Relaxed structures: InAs/In0.75Al0.25As0.5P0.5 on In0.75Al0.25As(001)

Each layer is strained to the substrate's lattice, and an alloy is one quasirandom cell.

Bulk In0.75Al0.25As0.5P0.5, strained in its (001) plane (4 Al, 8 As, 12 In and 8 P atoms), relaxed in r2SCAN+rVV10:
32
Lattice="8.4584 0 0 0 8.4584 0 0 0 11.5045" pbc="T T T"
In 8.432 0.059 0.694
In 8.382 4.161 0.739
Al 4.252 0.02 0.761
In 4.294 4.209 0.798
As 2.203 0.016 2.121
As 6.251 0.116 2.219
As 2.1 4.217 2.204
P 6.346 4.11 2.301
In 6.335 6.313 3.626
In 2.167 2.098 3.718
Al 6.307 2.15 3.678
In 2.128 6.365 3.677
P 8.349 2.12 4.948
P 8.445 6.34 5.04
P 4.352 2.131 5.138
As 4.25 6.334 5.237
In 8.391 0.023 6.399
Al 4.3 0.074 6.442
In 8.441 4.206 6.445
Al 4.253 4.161 6.492
As 2.205 0.027 7.761
P 6.249 0.016 7.797
P 2.22 4.2 7.784
P 6.241 4.213 7.818
In 6.286 6.355 9.228
In 2.119 2.146 9.309
In 6.33 2.103 9.27
In 2.173 6.31 9.264
P 8.44 2.128 10.702
As 8.436 6.324 10.729
As 4.239 2.026 10.85
As 4.255 6.43 10.883

A superlattice of the two layers (6 Al, 36 As, 42 In and 12 P atoms), relaxed in r2SCAN:
96
Lattice="8.4584 0 0 0 8.4584 0 0 0 35.8794" pbc="T T T"
In 8.419 0.029 0.785
In 4.265 0.069 0.817
In 4.253 4.164 0.823
In 8.433 4.203 0.756
As 2.104 0.033 2.309
As 2.096 4.199 2.314
As 6.352 0.013 2.387
As 6.362 4.22 2.368
In 2.113 6.347 3.84
In 2.1 2.114 3.902
In 6.357 2.121 3.93
In 6.346 6.34 3.905
As 4.221 2.116 5.449
As 0.018 6.345 5.433
As 4.212 6.344 5.428
As 0.008 2.114 5.474
In 0.006 4.24 7.001
In 4.224 4.234 6.992
In 0.005 8.448 7.004
In 4.225 8.454 6.994
As 6.342 4.231 8.543
As 6.343 8.455 8.549
As 2.117 4.231 8.551
As 2.116 8.456 8.556
In 2.113 2.118 10.102
In 6.347 2.117 10.102
In 2.113 6.34 10.102
In 6.346 6.34 10.101
As 4.228 6.34 11.642
As 0.004 2.125 11.663
As 4.227 2.116 11.651
As 0.002 6.331 11.656
In 0.005 4.232 13.236
In 4.225 4.234 13.199
In 0.011 8.452 13.193
In 4.219 8.451 13.192
As 6.343 8.448 14.718
As 2.135 4.244 14.785
As 6.325 4.235 14.764
As 2.116 8.438 14.759
In 2.14 2.102 16.296
In 6.319 2.091 16.271
In 6.327 6.363 16.3
In 2.134 6.352 16.362
As 8.447 2.118 17.783
As 4.241 2.01 17.872
As 8.429 6.328 17.86
As 4.263 6.44 17.927
Al 4.258 0.021 19.327
In 8.425 0.028 19.349
In 4.29 4.201 19.34
In 8.386 4.186 19.38
As 2.226 0.012 20.721
As 6.227 0.115 20.829
As 2.126 4.223 20.802
P 6.319 4.11 20.894
In 6.316 6.309 22.23
In 2.175 2.099 22.311
Al 6.297 2.155 22.28
In 2.148 6.366 22.284
P 8.349 2.12 23.539
P 8.445 6.34 23.625
P 4.351 2.132 23.746
As 4.251 6.334 23.858
In 8.39 0.022 24.996
Al 4.301 0.077 25.049
In 8.442 4.209 25.038
Al 4.252 4.157 25.101
As 2.205 0.029 26.365
P 6.248 0.018 26.401
P 2.221 4.2 26.388
P 6.242 4.214 26.418
In 6.281 6.355 27.832
In 2.126 2.148 27.915
In 6.325 2.107 27.874
In 2.181 6.311 27.869
P 8.439 2.131 29.293
As 8.437 6.322 29.319
As 4.242 2.032 29.472
As 4.257 6.427 29.502
In 8.432 0.059 30.777
In 8.381 4.161 30.832
Al 4.254 0.02 30.885
In 4.299 4.21 30.941
As 2.184 0.018 32.223
As 6.274 0.118 32.321
As 2.079 4.22 32.319
P 6.374 4.114 32.43
In 6.383 6.33 33.743
In 2.123 2.095 33.826
Al 6.342 2.14 33.795
In 2.07 6.373 33.784
P 8.344 2.101 35.142
P 4.348 2.12 35.157
As 4.238 6.343 35.248
P 8.443 6.36 35.243
